Relaxed structures from a DFT study of interstitial B at the coincidence interface of Si-terminated CoSi2(111) with Ru(0001)

They can include metastable forms and reference structures, such as a clean host or a free molecule. Learned potentials proposed many of the starting structures, and made any amorphous part.

A slab (BCo35Ru52Si70), relaxed in r2SCAN with the first 34 atoms held:
158
Lattice="9.3964 3.255 0 -7.5171 6.51 0 0 0 34.78" pbc="T T F"
Ru 3.912 2.855 12.574
Ru 2.38 4.944 12.574
Ru 4.955 5.226 12.574
Ru -1.651 2.217 12.725
Ru 1.214 2.445 12.683
Ru 6.659 3.095 12.683
Ru -4.788 6.826 12.725
Ru 0.772 7.237 12.725
Ru 3.374 7.486 12.683
Ru -3.25 4.467 12.837
Ru -0.377 4.727 12.837
Ru -2.039 7.086 12.837
Ru 9.387 3.257 13.3
Si -0.111 2.362 14.631
Si -5.432 5.419 14.631
Si -1.889 5.427 14.641
Si -0.124 8.499 14.631
Si 3.792 1.951 14.658
Si 1.656 5.5 14.658
Si 5.798 5.575 14.658
Co 3.749 4.342 14.96
Co 1.771 1.116 15.12
Co 7.531 4.242 15.12
Co 1.944 7.668 15.12
Co -3.706 4.341 15.526
Co -0.04 4.396 15.526
Co -1.921 7.544 15.526
Si 1.897 3.27 16.08
Si 5.603 3.274 16.08
Si 9.387 3.257 16.092
Si 3.747 6.482 16.08
Si -1.857 3.215 16.226
Si -3.821 6.505 16.226
Si 0.011 6.56 16.226
B 2.293 5.011 5.411
Ru 2.472 3.297 6.444
Ru 3.701 5.992 6.445
Ru 1.309 0.904 6.505
Ru -3.034 2.949 6.519
Ru -0.34 3.136 6.515
Ru 5.26 3.662 6.5
Ru 7.954 3.927 6.506
Ru -4.633 5.183 6.517
Ru -1.881 5.411 6.518
Ru 0.744 5.716 6.466
Ru -3.456 7.674 6.513
Ru -0.721 7.921 6.522
Ru 1.995 8.231 6.502
Ru -0.006 0.004 8.538
Ru -1.587 2.247 8.549
Ru 1.118 2.485 8.513
Ru 3.934 2.744 8.511
Ru 6.683 2.993 8.527
Ru 2.287 5 8.501
Ru 5.068 5.267 8.514
Ru -4.769 6.755 8.542
Ru 0.721 7.275 8.539
Ru 3.445 7.55 8.514
Ru -3.183 4.538 8.567
Ru -0.466 4.732 8.562
Ru -2.01 6.986 8.567
Ru 2.436 3.397 10.534
Ru 3.587 5.955 10.535
Ru -3.041 2.962 10.634
Ru 5.234 3.675 10.557
Ru 0.83 5.662 10.628
Ru -3.446 7.66 10.633
Ru 1.272 0.897 10.656
Ru -0.291 3.169 10.694
Ru 7.986 3.915 10.674
Ru -4.642 5.178 10.68
Ru -1.885 5.428 10.724
Ru -0.726 7.932 10.681
Ru 2.005 8.217 10.677
Si 3.751 4.342 17.513
Si 1.85 1.096 17.562
Si 7.511 4.318 17.562
Si 1.891 7.61 17.562
Si -3.764 4.337 17.752
Si -0.004 4.345 17.752
Si -1.891 7.597 17.752
Co 1.92 3.242 18.366
Co 5.619 3.304 18.368
Co 9.389 3.256 18.36
Co 3.716 6.477 18.367
Co -1.88 3.21 18.473
Co -3.808 6.529 18.473
Co 0.031 6.538 18.473
Si 0.031 2.156 19.181
Si 3.77 2.191 19.204
Si -5.675 5.4 19.182
Si -1.886 5.425 19.213
Si 1.883 5.397 19.203
Si 5.605 5.431 19.204
Si -0.013 8.718 19.182
Si 1.884 3.25 20.703
Si 5.633 3.265 20.704
Si 9.393 3.254 20.693
Si 3.746 6.504 20.704
Si -1.883 3.252 20.76
Si -3.765 6.51 20.76
Si -0.003 6.512 20.76
Co 0.008 2.161 21.475
Co 3.762 2.175 21.496
Co -5.654 5.416 21.476
Co -1.884 5.423 21.503
Co 1.876 5.413 21.495
Co 5.623 5.427 21.497
Co -0.005 8.692 21.477
Si 1.879 1.077 22.241
Si 3.753 4.337 22.25
Si 7.514 4.343 22.242
Si 1.868 7.59 22.242
Si -3.771 4.339 22.25
Si -0.003 4.329 22.25
Si -1.879 7.598 22.25
Si 0.002 2.163 23.786
Si 3.76 2.165 23.799
Si -5.645 5.417 23.786
Si -1.882 5.42 23.802
Si 1.876 5.416 23.798
Si 5.633 5.422 23.799
Si -0.003 8.68 23.786
Co 1.881 1.076 24.544
Co 7.516 4.339 24.545
Co 1.872 7.587 24.545
Co -3.764 4.337 24.552
Co -0.003 4.329 24.552
Co 3.756 4.333 24.551
Co -1.877 7.59 24.552
Si -1.883 3.249 25.341
Si 1.878 3.243 25.334
Si 5.64 3.248 25.334
Si -3.756 6.503 25.34
Si -0.002 6.499 25.341
Si 3.754 6.503 25.334
Si 1.878 9.757 25.326
Si 1.878 1.077 26.849
Si 7.515 4.335 26.849
Si 1.875 7.587 26.849
Si -3.76 4.334 26.853
Si -0.004 4.333 26.853
Si 3.756 4.333 26.855
Si -1.881 7.587 26.853
Co -1.882 3.246 27.629
Co 1.878 3.245 27.62
Co 5.637 3.248 27.62
Co -3.76 6.502 27.628
Co -0.002 6.501 27.629
Co 3.755 6.501 27.619
Co 1.878 9.757 27.613
Si -0.001 2.16 28.275
Si 3.758 2.162 28.277
Si -5.641 5.416 28.275
Si -1.881 5.416 28.283
Si 1.877 5.415 28.277
Si 5.635 5.417 28.277
Si 0 8.672 28.275

A slab (BCo35Ru52Si70), relaxed in r2SCAN with the first 34 atoms held:
158
Lattice="9.3964 3.255 0 -7.5171 6.51 0 0 0 34.78" pbc="T T F"
Ru 3.912 2.855 12.574
Ru 2.38 4.944 12.574
Ru 4.955 5.226 12.574
Ru -1.651 2.217 12.725
Ru 1.214 2.445 12.683
Ru 6.659 3.095 12.683
Ru -4.788 6.826 12.725
Ru 0.772 7.237 12.725
Ru 3.374 7.486 12.683
Ru -3.25 4.467 12.837
Ru -0.377 4.727 12.837
Ru -2.039 7.086 12.837
Ru 9.387 3.257 13.3
Si -0.111 2.362 14.631
Si -5.432 5.419 14.631
Si -1.889 5.427 14.641
Si -0.124 8.499 14.631
Si 3.792 1.951 14.658
Si 1.656 5.5 14.658
Si 5.798 5.575 14.658
Co 3.749 4.342 14.96
Co 1.771 1.116 15.12
Co 7.531 4.242 15.12
Co 1.944 7.668 15.12
Co -3.706 4.341 15.526
Co -0.04 4.396 15.526
Co -1.921 7.544 15.526
Si 1.897 3.27 16.08
Si 5.603 3.274 16.08
Si 9.387 3.257 16.092
Si 3.747 6.482 16.08
Si -1.857 3.215 16.226
Si -3.821 6.505 16.226
Si 0.011 6.56 16.226
B 3.76 4.334 5.311
Ru 2.38 3.377 6.422
Ru 5.278 3.639 6.422
Ru 3.584 6.007 6.424
Ru 1.314 0.905 6.51
Ru -3.019 2.956 6.515
Ru -0.315 3.171 6.527
Ru 7.941 3.95 6.508
Ru -4.63 5.191 6.527
Ru -1.891 5.426 6.53
Ru 0.813 5.674 6.516
Ru -3.455 7.639 6.514
Ru -0.72 7.918 6.527
Ru 1.994 8.168 6.51
Ru -1.594 2.254 8.547
Ru 3.911 2.742 8.494
Ru 9.386 3.256 8.53
Ru 2.283 4.999 8.495
Ru 5.053 5.277 8.494
Ru -4.779 6.755 8.547
Ru 0.71 7.263 8.547
Ru 1.104 2.467 8.553
Ru 6.697 2.986 8.555
Ru -3.188 4.536 8.567
Ru -0.469 4.745 8.568
Ru -2.009 6.996 8.567
Ru 3.45 7.569 8.553
Ru 2.435 3.396 10.533
Ru 5.225 3.677 10.533
Ru 3.587 5.954 10.533
Ru -3.047 2.959 10.633
Ru 0.828 5.659 10.634
Ru -3.448 7.667 10.633
Ru 1.264 0.892 10.667
Ru -0.299 3.171 10.688
Ru 7.979 3.915 10.669
Ru -4.637 5.178 10.687
Ru -1.89 5.428 10.725
Ru -0.73 7.933 10.688
Ru 2.003 8.219 10.668
Si 3.749 4.345 17.513
Si 1.849 1.099 17.562
Si 7.51 4.321 17.562
Si 1.889 7.613 17.562
Si -3.766 4.34 17.752
Si -0.007 4.348 17.752
Si -1.893 7.601 17.752
Co 1.917 3.245 18.367
Co 5.616 3.307 18.368
Co 9.387 3.259 18.36
Co 3.714 6.481 18.368
Co -1.883 3.213 18.473
Co -3.81 6.532 18.473
Co 0.028 6.542 18.473
Si 0.029 2.16 19.181
Si 3.768 2.195 19.205
Si -5.677 5.404 19.182
Si -1.888 5.429 19.214
Si 1.88 5.401 19.203
Si 5.602 5.435 19.205
Si -0.016 8.722 19.182
Si 1.88 3.256 20.703
Si 5.63 3.271 20.704
Si 9.388 3.26 20.693
Si 3.742 6.51 20.704
Si -1.887 3.258 20.761
Si -3.769 6.516 20.76
Si -0.007 6.518 20.761
Co 0.004 2.168 21.476
Co 3.758 2.182 21.497
Co -5.658 5.422 21.476
Co -1.888 5.43 21.503
Co 1.872 5.42 21.496
Co 5.619 5.434 21.497
Co -0.009 8.699 21.477
Si 1.875 1.084 22.241
Si 7.51 4.35 22.242
Si 1.864 7.597 22.242
Si -3.776 4.346 22.25
Si -0.007 4.336 22.25
Si 3.749 4.344 22.25
Si -1.883 7.605 22.251
Si -0.004 2.171 23.786
Si 3.755 2.174 23.799
Si -5.65 5.425 23.786
Si -1.887 5.428 23.802
Si 1.87 5.425 23.799
Si 5.628 5.431 23.799
Si -0.008 8.689 23.787
Co 1.876 1.084 24.544
Co 7.51 4.348 24.545
Co 1.867 7.596 24.545
Co -3.77 4.346 24.552
Co -0.009 4.338 24.552
Co 3.751 4.342 24.551
Co -1.882 7.599 24.552
Si -1.888 3.258 25.341
Si 1.872 3.252 25.334
Si 5.635 3.257 25.334
Si 9.39 3.256 25.327
Si -3.762 6.512 25.34
Si -0.007 6.508 25.342
Si 3.749 6.512 25.334
Si 1.873 1.087 26.849
Si 7.51 4.345 26.849
Si 1.869 7.597 26.85
Si -3.766 4.344 26.853
Si -0.009 4.343 26.853
Si 3.751 4.342 26.855
Si -1.886 7.597 26.853
Co -1.887 3.256 27.629
Co 1.873 3.254 27.62
Co 5.632 3.257 27.62
Co 9.389 3.256 27.613
Co -3.766 6.512 27.628
Co -0.007 6.511 27.629
Co 3.75 6.511 27.619
Si -0.007 2.17 28.275
Si 3.753 2.171 28.277
Si -5.646 5.426 28.275
Si -1.887 5.426 28.283
Si 1.872 5.425 28.277
Si 5.63 5.427 28.276
Si -0.006 8.682 28.275

A slab (BCo35Ru52Si70), relaxed in r2SCAN with the first 34 atoms held:
158
Lattice="9.3964 3.255 0 -7.5171 6.51 0 0 0 34.78" pbc="T T F"
Ru 3.912 2.855 12.574
Ru 2.38 4.944 12.574
Ru 4.955 5.226 12.574
Ru -1.651 2.217 12.725
Ru 1.214 2.445 12.683
Ru 6.659 3.095 12.683
Ru -4.788 6.826 12.725
Ru 0.772 7.237 12.725
Ru 3.374 7.486 12.683
Ru -3.25 4.467 12.837
Ru -0.377 4.727 12.837
Ru -2.039 7.086 12.837
Ru 9.387 3.257 13.3
Si -0.111 2.362 14.631
Si -5.432 5.419 14.631
Si -1.889 5.427 14.641
Si -0.124 8.499 14.631
Si 3.792 1.951 14.658
Si 1.656 5.5 14.658
Si 5.798 5.575 14.658
Co 3.749 4.342 14.96
Co 1.771 1.116 15.12
Co 7.531 4.242 15.12
Co 1.944 7.668 15.12
Co -3.706 4.341 15.526
Co -0.04 4.396 15.526
Co -1.921 7.544 15.526
Si 1.897 3.27 16.08
Si 5.603 3.274 16.08
Si 9.387 3.257 16.092
Si 3.747 6.482 16.08
Si -1.857 3.215 16.226
Si -3.821 6.505 16.226
Si 0.011 6.56 16.226
Ru 1.272 1.182 6.341
Ru -4.408 5.064 6.379
Ru 1.802 8.038 6.366
Ru -3.019 2.908 6.524
Ru -0.332 3.165 6.523
Ru 2.473 3.442 6.508
Ru 5.199 3.671 6.509
Ru 7.91 3.937 6.461
Ru -1.875 5.451 6.529
Ru 0.857 5.65 6.521
Ru 3.626 5.881 6.452
Ru -3.426 7.691 6.469
Ru -0.755 7.923 6.522
B -6.088 5.868 7.15
Ru -1.578 2.22 8.549
Ru 1.117 2.505 8.518
Ru 3.909 2.71 8.512
Ru 6.696 2.998 8.518
Ru 9.333 3.283 8.538
Ru 2.305 5.025 8.517
Ru 5.041 5.292 8.514
Ru -4.723 6.786 8.539
Ru 0.692 7.245 8.538
Ru 3.467 7.473 8.504
Ru -3.163 4.529 8.559
Ru -0.463 4.747 8.575
Ru -2.04 7 8.567
Ru 2.431 3.402 10.544
Ru 5.23 3.67 10.535
Ru -3.032 2.958 10.636
Ru 0.823 5.661 10.643
Ru 3.59 5.96 10.561
Ru -3.445 7.661 10.65
Ru 2.012 8.213 10.647
Ru 1.274 0.888 10.652
Ru -0.297 3.173 10.691
Ru 7.987 3.91 10.684
Ru -4.647 5.176 10.67
Ru -1.885 5.426 10.732
Ru -0.735 7.931 10.686
Si 3.749 4.344 17.514
Si 1.849 1.098 17.563
Si 7.509 4.32 17.563
Si 1.889 7.612 17.563
Si -3.767 4.34 17.752
Si -0.007 4.347 17.752
Si -1.893 7.599 17.752
Co 1.917 3.244 18.367
Co 5.616 3.306 18.368
Co 9.386 3.258 18.36
Co 3.714 6.479 18.368
Co -1.883 3.212 18.473
Co -3.81 6.531 18.473
Co 0.028 6.541 18.473
Si 0.028 2.159 19.182
Si 3.767 2.193 19.205
Si -5.678 5.403 19.182
Si -1.889 5.428 19.214
Si 1.88 5.4 19.204
Si 5.602 5.434 19.205
Si -0.016 8.721 19.182
Si 1.879 3.253 20.704
Si 5.629 3.269 20.704
Si 9.388 3.258 20.693
Si 3.741 6.508 20.704
Si -1.888 3.256 20.761
Si -3.77 6.514 20.76
Si -0.008 6.516 20.761
Co 0.003 2.166 21.476
Co 3.758 2.179 21.497
Co -5.659 5.42 21.477
Co -1.888 5.428 21.504
Co 1.872 5.417 21.496
Co 5.619 5.431 21.498
Co -0.009 8.697 21.478
Si 1.874 1.082 22.242
Si 7.509 4.348 22.243
Si 1.863 7.595 22.243
Si -3.777 4.344 22.251
Si -0.008 4.334 22.251
Si 3.748 4.342 22.25
Si -1.884 7.602 22.251
Si -0.004 2.168 23.786
Si 3.754 2.171 23.799
Si -5.651 5.423 23.787
Si -1.888 5.425 23.802
Si 1.869 5.422 23.799
Si 5.627 5.428 23.8
Si -0.009 8.686 23.787
Co 1.875 1.081 24.545
Co 7.51 4.345 24.546
Co 1.866 7.593 24.546
Co -3.771 4.343 24.552
Co -0.01 4.335 24.552
Co 3.75 4.339 24.552
Co -1.883 7.596 24.553
Si 1.872 3.249 25.335
Si -1.889 3.255 25.342
Si 5.634 3.255 25.334
Si 9.389 3.253 25.328
Si -3.762 6.509 25.341
Si -0.008 6.505 25.342
Si 3.748 6.509 25.334
Si 1.872 1.084 26.849
Si 7.509 4.342 26.85
Si -3.767 4.341 26.854
Si -0.011 4.34 26.854
Si 3.75 4.339 26.855
Si -1.887 7.593 26.854
Si 1.868 7.594 26.85
Co -1.888 3.253 27.63
Co 1.872 3.251 27.621
Co 5.631 3.254 27.62
Co 9.388 3.253 27.613
Co -3.767 6.508 27.628
Co -0.008 6.507 27.63
Co 3.749 6.508 27.62
Si -0.008 2.167 28.276
Si 3.752 2.168 28.277
Si -5.647 5.423 28.274
Si -1.888 5.423 28.285
Si 1.871 5.422 28.278
Si 5.629 5.424 28.277
Si -0.007 8.679 28.276

A slab (BCo35Ru52Si70), relaxed in r2SCAN with the first 34 atoms held:
158
Lattice="9.3964 3.255 0 -7.5171 6.51 0 0 0 34.78" pbc="T T F"
Ru 3.912 2.855 12.574
Ru 2.38 4.944 12.574
Ru 4.955 5.226 12.574
Ru -1.651 2.217 12.725
Ru 1.214 2.445 12.683
Ru 6.659 3.095 12.683
Ru -4.788 6.826 12.725
Ru 0.772 7.237 12.725
Ru 3.374 7.486 12.683
Ru -3.25 4.467 12.837
Ru -0.377 4.727 12.837
Ru -2.039 7.086 12.837
Ru 9.387 3.257 13.3
Si -0.111 2.362 14.631
Si -5.432 5.419 14.631
Si -1.889 5.427 14.641
Si -0.124 8.499 14.631
Si 3.792 1.951 14.658
Si 1.656 5.5 14.658
Si 5.798 5.575 14.658
Co 3.749 4.342 14.96
Co 1.771 1.116 15.12
Co 7.531 4.242 15.12
Co 1.944 7.668 15.12
Co -3.706 4.341 15.526
Co -0.04 4.396 15.526
Co -1.921 7.544 15.526
Si 1.897 3.27 16.08
Si 5.603 3.274 16.08
Si 9.387 3.257 16.092
Si 3.747 6.482 16.08
Si -1.857 3.215 16.226
Si -3.821 6.505 16.226
Si 0.011 6.56 16.226
Ru 1.297 0.908 6.506
Ru -3.038 2.942 6.518
Ru -0.306 3.171 6.521
Ru 2.449 3.413 6.505
Ru 5.206 3.677 6.504
Ru 7.95 3.932 6.505
Ru -4.63 5.183 6.521
Ru -1.887 5.425 6.523
Ru 0.841 5.671 6.518
Ru 3.6 5.933 6.505
Ru -3.463 7.665 6.518
Ru -0.722 7.923 6.519
Ru 2.006 8.182 6.505
Ru -1.592 2.255 8.54
Ru 1.123 2.482 8.518
Ru 3.912 2.736 8.514
Ru 6.674 2.994 8.518
Ru 9.387 3.257 8.534
Ru 2.28 5.003 8.515
Ru 5.059 5.282 8.515
Ru -4.779 6.755 8.54
Ru 0.709 7.266 8.54
Ru 3.455 7.547 8.519
Ru -3.184 4.534 8.563
Ru -0.466 4.75 8.564
Ru -2.012 6.995 8.562
Ru 2.43 3.394 10.542
Ru 5.231 3.674 10.543
Ru 3.588 5.96 10.543
Ru -3.04 2.962 10.635
Ru 0.824 5.664 10.635
Ru -3.448 7.659 10.635
Ru 1.266 0.893 10.661
Ru -0.296 3.168 10.682
Ru 7.978 3.916 10.662
Ru -4.642 5.178 10.682
Ru -1.889 5.428 10.724
Ru -0.728 7.937 10.682
Ru 2.003 8.218 10.661
Si 3.747 4.342 17.511
Si 1.849 1.096 17.562
Si 7.507 4.322 17.564
Si 1.888 7.611 17.565
Si -3.761 4.339 17.754
Si -0.008 4.344 17.754
Si -1.895 7.6 17.754
Co 1.916 3.238 18.365
Co 5.61 3.308 18.366
Co 9.385 3.259 18.355
Co 3.717 6.478 18.362
Co -1.882 3.211 18.479
Co -3.807 6.532 18.474
Co 0.026 6.539 18.47
Si 0.028 2.157 19.186
Si 3.767 2.193 19.212
Si -5.677 5.402 19.163
Si -1.888 5.426 19.219
Si 1.882 5.395 19.184
Si 5.603 5.433 19.208
Si -0.021 8.724 19.164
Si -0.009 0.008 20.689
Si 1.88 3.243 20.705
Si 5.621 3.274 20.706
Si 3.747 6.508 20.7
Si -1.886 3.256 20.77
Si -3.756 6.522 20.765
Si -0.013 6.511 20.76
Co -5.645 5.432 21.449
Co -0.021 8.7 21.45
Co 0.003 2.162 21.486
Co 3.759 2.181 21.511
Co -1.885 5.427 21.515
Co 1.874 5.406 21.468
Co 5.617 5.433 21.506
Si 1.865 7.597 22.172
Si 1.877 1.083 22.268
Si -3.776 4.347 22.268
Si -0.003 4.332 22.268
Si 3.747 4.342 22.275
Si 7.506 4.345 22.259
Si -1.884 7.603 22.276
Si -0.002 2.177 23.797
Si 3.754 2.172 23.824
Si -5.634 5.438 23.752
Si -1.896 5.422 23.812
Si 1.874 5.401 23.764
Si 5.635 5.423 23.809
Si -0.027 8.693 23.752
Co 1.868 7.593 24.417
Co 1.873 1.079 24.581
Co -3.779 4.346 24.577
Co -0.001 4.342 24.577
Co 3.749 4.344 24.587
Co 7.512 4.336 24.57
Co -1.878 7.596 24.587
Si -0.007 0.013 25.328
Si -0.019 6.498 25.339
Si 3.762 6.504 25.336
Si 1.873 3.248 25.383
Si -1.889 3.256 25.353
Si 5.633 3.256 25.382
Si -3.76 6.511 25.388
Si 1.87 7.597 26.529
Si 1.864 1.055 26.887
Si -3.791 4.338 26.88
Si 7.526 4.321 26.876
Si 0.003 4.362 26.88
Si 3.733 4.362 26.892
Si -1.856 7.599 26.89
Co -1.887 3.254 27.637
Co 1.86 3.225 27.692
Co 5.617 3.28 27.691
Co -3.735 6.511 27.699
Co 0.12 6.58 27.704
Co 3.624 6.58 27.7
Co 1.873 9.621 27.693
Si -0.025 2.123 28.278
Si 3.753 2.17 28.313
Si -1.836 5.435 28.282
Si 5.597 5.465 28.277
Si 1.868 5.346 28.408
Si -5.579 5.459 28.41
Si -0.069 8.72 28.407
B 1.874 7.596 28.502

A slab (BCo35Ru52Si70), relaxed in r2SCAN with the first 34 atoms held:
158
Lattice="9.3964 3.255 0 -7.5171 6.51 0 0 0 34.78" pbc="T T F"
Ru 3.912 2.855 12.574
Ru 2.38 4.944 12.574
Ru 4.955 5.226 12.574
Ru -1.651 2.217 12.725
Ru 1.214 2.445 12.683
Ru 6.659 3.095 12.683
Ru -4.788 6.826 12.725
Ru 0.772 7.237 12.725
Ru 3.374 7.486 12.683
Ru -3.25 4.467 12.837
Ru -0.377 4.727 12.837
Ru -2.039 7.086 12.837
Ru 9.387 3.257 13.3
Si -0.111 2.362 14.631
Si -5.432 5.419 14.631
Si -1.889 5.427 14.641
Si -0.124 8.499 14.631
Si 3.792 1.951 14.658
Si 1.656 5.5 14.658
Si 5.798 5.575 14.658
Co 3.749 4.342 14.96
Co 1.771 1.116 15.12
Co 7.531 4.242 15.12
Co 1.944 7.668 15.12
Co -3.706 4.341 15.526
Co -0.04 4.396 15.526
Co -1.921 7.544 15.526
Si 1.897 3.27 16.08
Si 5.603 3.274 16.08
Si 9.387 3.257 16.092
Si 3.747 6.482 16.08
Si -1.857 3.215 16.226
Si -3.821 6.505 16.226
Si 0.011 6.56 16.226
B 9.386 3.257 5.429
Ru 1.404 0.982 6.453
Ru -3.044 2.94 6.519
Ru -0.316 3.221 6.513
Ru 2.43 3.419 6.497
Ru 5.21 3.656 6.495
Ru 7.827 3.989 6.452
Ru -4.583 5.168 6.512
Ru -1.887 5.424 6.529
Ru 0.844 5.667 6.519
Ru 3.61 5.945 6.497
Ru -3.463 7.668 6.518
Ru -0.763 7.892 6.512
Ru 2.018 8.05 6.453
Ru -1.587 2.27 8.541
Ru 1.106 2.496 8.511
Ru 3.904 2.74 8.515
Ru 6.667 2.973 8.511
Ru 9.387 3.254 8.531
Ru 2.286 5.007 8.517
Ru 5.058 5.271 8.516
Ru -4.768 6.74 8.541
Ru 0.692 7.263 8.541
Ru 3.476 7.552 8.511
Ru -3.188 4.538 8.57
Ru -0.469 4.745 8.571
Ru -2.008 6.994 8.57
Ru 2.426 3.393 10.54
Ru 5.232 3.671 10.541
Ru 3.589 5.963 10.541
Ru 1.27 0.898 10.649
Ru -3.041 2.958 10.633
Ru 7.97 3.918 10.649
Ru 0.826 5.665 10.633
Ru -3.451 7.661 10.633
Ru 2.005 8.21 10.649
Ru -0.296 3.166 10.696
Ru -4.645 5.179 10.696
Ru -1.889 5.428 10.731
Ru -0.727 7.938 10.696
Si 3.748 4.342 17.513
Si 1.847 1.096 17.562
Si 7.508 4.317 17.561
Si 1.888 7.611 17.561
Si -3.769 4.337 17.752
Si -0.008 4.344 17.752
Si -1.894 7.597 17.752
Co 1.915 3.24 18.367
Co 5.615 3.304 18.368
Co 9.385 3.256 18.36
Co 3.711 6.477 18.368
Co -1.885 3.209 18.473
Co -3.812 6.529 18.473
Co 0.027 6.538 18.473
Si 0.026 2.156 19.181
Si 3.766 2.19 19.204
Si -5.679 5.4 19.182
Si -1.89 5.425 19.213
Si 1.878 5.396 19.204
Si 5.599 5.431 19.205
Si -0.018 8.718 19.182
Si 1.876 3.248 20.704
Si 5.626 3.264 20.704
Si 9.385 3.253 20.693
Si 3.738 6.503 20.704
Si -1.891 3.251 20.76
Si -3.773 6.509 20.76
Si -0.011 6.51 20.761
Co 0 2.16 21.476
Co 3.754 2.174 21.496
Co -5.662 5.415 21.477
Co -1.892 5.422 21.503
Co 1.868 5.412 21.496
Co 5.615 5.426 21.497
Co -0.012 8.691 21.477
Si 1.871 1.076 22.242
Si 3.745 4.336 22.25
Si 7.506 4.342 22.243
Si 1.86 7.589 22.243
Si -3.78 4.338 22.25
Si -0.011 4.328 22.25
Si -1.887 7.597 22.251
Si -0.009 2.161 23.786
Si 3.75 2.163 23.799
Si -5.655 5.415 23.787
Si -1.892 5.418 23.802
Si 1.865 5.414 23.799
Si 5.622 5.421 23.799
Si -0.013 8.679 23.787
Co 1.87 1.074 24.544
Co 7.505 4.338 24.545
Co 1.861 7.585 24.545
Co -3.775 4.335 24.552
Co -0.014 4.328 24.552
Co 3.745 4.332 24.551
Co -1.887 7.588 24.552
Si -1.894 3.248 25.341
Si 1.867 3.242 25.335
Si 5.629 3.247 25.334
Si -3.767 6.501 25.34
Si -0.013 6.497 25.342
Si 3.744 6.502 25.334
Si 1.867 9.755 25.326
Si 1.867 1.075 26.849
Si 7.504 4.333 26.849
Si 1.863 7.585 26.85
Si -3.772 4.332 26.853
Si -0.015 4.331 26.853
Si 3.745 4.331 26.855
Si -1.892 7.585 26.853
Co -1.893 3.244 27.629
Co 1.867 3.243 27.62
Co 5.626 3.246 27.62
Co -3.772 6.5 27.628
Co -0.013 6.499 27.629
Co 3.744 6.5 27.62
Co 1.867 9.755 27.612
Si -0.013 2.158 28.275
Si 3.747 2.16 28.277
Si -5.652 5.414 28.274
Si -1.893 5.414 28.283
Si 1.866 5.413 28.277
Si 5.624 5.415 28.277
Si -0.012 8.671 28.275
